Relaxed crystal structures

SrEuSn2O6 (Cmmm), relaxed in r2SCAN:
{"group": "Cmmm", "cell": {"a": 8.041, "b": 8.052, "c": 4.131}, "sites": [["Sr", "2a", 0, 0, 0], ["Eu", "2b", 0.5, 0, 0], ["Sn", "4f", 0.25, 0.25, 0.5], ["O", "4e", 0.25, 0.25, 0], ["O", "4h", 0.3048, 0, 0.5], ["O", "4j", 0, 0.198, 0.5]]}

SrEuF4 (P4/mmm), relaxed in r2SCAN:
{"group": "P4/mmm", "cell": {"a": 4.1, "c": 5.801}, "sites": [["Sr", "1a", 0, 0, 0], ["Eu", "1d", 0.5, 0.5, 0.5], ["F", "4i", 0, 0.5, 0.249]]}

SrEuCl2F2 (P4mm), relaxed in r2SCAN:
{"group": "P4mm", "cell": {"a": 4.106, "c": 6.979}, "sites": [["Sr", "1a", 0, 0, 0.2015], ["Eu", "1b", 0.5, 0.5, 0.7961], ["F", "2c", 0.5, 0, 0.0006], ["Cl", "1a", 0, 0, 0.6478], ["Cl", "1b", 0.5, 0.5, 0.357]]}

SrEu2Cl6 (I4/mmm), relaxed in r2SCAN:
{"group": "I4/mmm", "cell": {"a": 4.923, "c": 20.887}, "sites": [["Sr", "2a", 0, 0, 0], ["Eu", "4e", 0, 0, 0.333], ["Cl", "4d", 0, 0.5, 0.25], ["Cl", "8g", 0, 0.5, 0.0839]]}

Li2SrEuF6 (Fm-3m), relaxed in r2SCAN:
{"group": "Fm-3m", "cell": {"a": 7.635}, "sites": [["Sr", "4a", 0, 0, 0], ["Eu", "4b", 0.5, 0.5, 0.5], ["Li", "8c", 0.25, 0.25, 0.25], ["F", "24d", 0, 0.25, 0.25]]}

SrEu2Cl6 (P-62m), relaxed in r2SCAN:
{"group": "P-62m", "cell": {"a": 7.687, "c": 4.417}, "sites": [["Sr", "1b", 0, 0, 0.5], ["Eu", "2c", "1/3", "2/3", 0], ["Cl", "3f", 0.2582, 0, 0], ["Cl", "3g", 0.5904, 0, 0.5]]}

SrEu2Cl6 (Immm), relaxed in r2SCAN:
{"group": "Immm", "cell": {"a": 4.923, "b": 14.77, "c": 6.963}, "sites": [["Sr", "2a", 0, 0, 0], ["Eu", "4g", 0, 0.3331, 0], ["Cl", "4j", 0.5, 0, 0.2515], ["Cl", "8l", 0, 0.1672, 0.2507]]}

Li2SrEuF6 (R32), relaxed in r2SCAN:
{"group": "R32", "cell": {"a": 5.498, "c": 13.067}, "sites": [["Sr", "3a", 0, 0, 0], ["Eu", "3b", 0, 0, 0.5], ["Li", "6c", 0, 0, 0.25], ["F", "9d", 0.5512, 0, 0], ["F", "9e", 0.4482, 0, 0.5]]}

SrEu2Cl6 (P-3m1), relaxed in r2SCAN:
{"group": "P-3m1", "cell": {"a": 4.923, "c": 12.057}, "sites": [["Sr", "1a", 0, 0, 0], ["Eu", "2d", "1/3", "2/3", 0.3343], ["Cl", "2c", 0, 0, 0.2515], ["Cl", "2d", "1/3", "2/3", 0.0846], ["Cl", "2d", "1/3", "2/3", 0.5832]]}
